Relaxed structures: Hg0.6875Cd0.3125Te/Hg0.375Cd0.625Se0.625Te0.375 on CdTe(001)

Each layer is strained to the substrate's lattice, and an alloy is one quasirandom cell.

A superlattice of the two layers (Cd21Hg27Se14Te34), relaxed in r2SCAN:
96
Lattice="9.232 0 0 0 9.232 0 0 0 37.335" pbc="T T T"
Hg 9.231 4.626 0.822
Cd 4.635 9.146 0.842
Hg 9.222 9.222 0.803
Hg 4.618 4.659 0.888
Te 2.301 9.217 2.43
Te 2.287 4.629 2.468
Te 6.944 4.629 2.47
Te 6.938 9.217 2.457
Hg 2.304 2.297 4.065
Hg 6.926 2.304 4.069
Hg 2.288 6.934 4.097
Hg 6.942 6.926 4.102
Te 0.001 2.304 5.708
Te 4.614 2.304 5.701
Te 0.001 6.928 5.745
Te 4.613 6.921 5.71
Hg 4.615 0 7.339
Hg 0.002 4.604 7.346
Cd 4.616 4.609 7.334
Hg 0 0.012 7.354
Te 6.92 0.001 8.982
Te 2.317 4.617 8.972
Te 6.915 4.614 8.976
Te 2.312 9.227 8.978
Hg 2.311 2.307 10.602
Cd 6.925 2.309 10.599
Cd 2.31 6.919 10.604
Cd 6.922 6.922 10.603
Te 0 2.303 12.227
Te 4.622 2.297 12.228
Te 0.002 6.929 12.223
Te 4.615 6.934 12.231
Hg 4.622 4.611 13.849
Hg 0.009 0 13.873
Cd 4.602 0.002 13.869
Hg -0.001 4.617 13.854
Te 2.313 0.009 15.521
Te 6.915 0.011 15.481
Te 2.314 4.605 15.473
Te 6.923 4.606 15.48
Hg 6.936 2.305 17.13
Hg 2.334 6.9 17.11
Hg 6.897 6.928 17.088
Hg 2.296 2.33 17.151
Te 9.221 6.891 18.694
Te 4.628 2.337 18.772
Te 9.221 2.336 18.772
Te 4.628 6.897 18.774
Cd 4.604 0.004 20.348
Hg 0.053 9.193 20.303
Cd 9.138 4.651 20.406
Cd 4.709 4.614 20.458
Te 2.281 4.636 21.94
Se 6.948 4.628 21.917
Te 6.957 9.223 21.911
Te 2.305 9.21 21.987
Hg 6.996 2.376 23.419
Hg 6.961 6.863 23.443
Cd 2.168 2.326 23.537
Cd 2.277 6.9 23.619
Te 4.628 2.36 24.947
Se 4.648 6.874 24.887
Se 9.183 2.324 24.999
Se 9.197 6.91 24.974
Hg 4.684 9.134 26.313
Hg 9.2 4.628 26.4
Hg 9.17 9.222 26.425
Cd 4.646 4.744 26.47
Se 2.324 4.658 27.802
Se 6.912 4.648 27.856
Te 2.336 9.201 27.89
Se 6.897 9.195 27.853
Cd 6.82 2.304 29.158
Cd 2.42 2.451 29.27
Cd 6.915 6.922 29.267
Cd 2.314 6.789 29.381
Se 4.656 2.352 30.722
Te 9.201 2.363 30.677
Se 4.65 6.879 30.711
Se 9.197 6.876 30.664
Cd 4.611 9.226 32.028
Hg 0.05 9.154 32.097
Cd 4.73 4.625 32.188
Cd 9.109 4.732 32.23
Te 6.927 9.197 33.65
Te 2.308 4.661 33.673
Se 6.915 4.653 33.726
Te 2.342 9.186 33.704
Hg 7.004 2.354 35.143
Cd 2.168 2.324 35.216
Hg 6.907 6.884 35.252
Cd 2.317 6.901 35.375
Te 4.61 2.306 36.673
Se 9.203 2.321 36.704
Se 4.625 6.911 36.739
Se 9.215 6.912 36.696
